Relaxed crystal structures

Ru2VO6 (P42/mnm), relaxed in r2SCAN:
{"group": "P4_2/mnm", "cell": {"a": 4.573, "c": 8.79}, "sites": [["V", "2a", 0, 0, 0], ["Ru", "4e", 0, 0, 0.33], ["O", "4f", 0.2954, 0.2954, 0], ["O", "8j", 0.2997, 0.2997, 0.3411]]}

RuVO4 (I41md), relaxed in r2SCAN:
{"group": "I4_1md", "cell": {"a": 6.533, "c": 5.671}, "sites": [["Ru", "4a", 0, 0, 0], ["V", "4a", 0, 0, 0.4696], ["O", "8b", 0, 0.3048, 0.9883], ["O", "8b", 0, 0.2879, 0.5037]]}

Ru3V2O10 (P42/mnm), relaxed in r2SCAN:
{"group": "P4_2/mnm", "cell": {"a": 4.594, "c": 14.423}, "sites": [["Ru", "2a", 0, 0, 0], ["Ru", "4e", 0, 0, 0.3939], ["V", "4e", 0, 0, 0.2091], ["O", "4f", 0.3038, 0.3038, 0], ["O", "8j", 0.2876, 0.2876, 0.205], ["O", "8j", 0.3049, 0.3049, 0.3931]]}

RuVO4 (P21/c), relaxed in r2SCAN:
{"group": "P2_1/c", "cell": {"a": 9.678, "b": 4.605, "c": 5.425, "beta": 93.79}, "sites": [["Ru", "4e", 0.1312, -0.0053, 0.8535], ["V", "4e", 0.3729, 1.0143, 0.6577], ["O", "4e", 0.2097, 0.2951, 0.0716], ["O", "4e", 0.0513, 0.6914, 0.6386], ["O", "4e", 0.451, 0.3057, 0.8537], ["O", "4e", 0.3135, 0.7136, 0.3961]]}

RuVO4 (P-421m), relaxed in r2SCAN:
{"group": "P-42_1m", "cell": {"a": 4.613, "c": 5.649}, "sites": [["Ru", "2c", 0, 0.5, 0.1328], ["V", "2c", 0, 0.5, 0.5987], ["O", "4e", 0.3064, 0.8064, 0.1371], ["O", "4e", 0.286, 0.786, 0.6119]]}

RuVO4 (P-421m), relaxed in r2SCANh:
{"group": "P-42_1m", "cell": {"a": 4.582, "c": 5.775}, "sites": [["Ru", "2c", 0, 0.5, 0.1281], ["V", "2c", 0, 0.5, 0.6083], ["O", "4e", 0.3014, 0.8014, 0.1335], ["O", "4e", 0.2946, 0.7946, 0.6128]]}

RuVO4 (P2/c), relaxed in r2SCAN:
{"group": "P2/c", "cell": {"a": 5.511, "b": 4.929, "c": 5.883, "beta": 118.99}, "sites": [["Ru", "2e", 0, 0.0952, 0.25], ["V", "2f", 0.5, 0.0784, 0.25], ["O", "4g", 0.1455, 0.2112, 0.0151], ["O", "4g", 0.385, 0.2143, 0.494]]}

RuVO4 (Pc), relaxed in r2SCAN:
{"group": "Pc", "cell": {"a": 5.671, "b": 4.611, "c": 5.454, "beta": 122.32}, "sites": [["Ru", "2a", 0.24, 0.7462, 0.008], ["V", "2a", 0.7588, 0.7596, 0.9545], ["O", "2a", 0.0876, 0.9508, 0.2134], ["O", "2a", 0.8757, 0.5288, 0.7817], ["O", "2a", 0.4046, 0.4345, 0.3048], ["O", "2a", 0.6054, 0.0426, 0.6966]]}

RuVO4 (P21), relaxed in r2SCAN:
{"group": "P2_1", "cell": {"a": 5.65, "b": 4.646, "c": 5.398, "beta": 121.91}, "sites": [["Ru", "2a", 0.2452, 0.996, 0.7624], ["V", "2a", 0.7743, 0.0363, 0.7306], ["O", "2a", 0.094, 0.218, 0.9692], ["O", "2a", 0.8798, 0.8035, 0.5282], ["O", "2a", 0.3846, 0.6856, 0.0547], ["O", "2a", 0.5938, 0.3014, 0.4459]]}
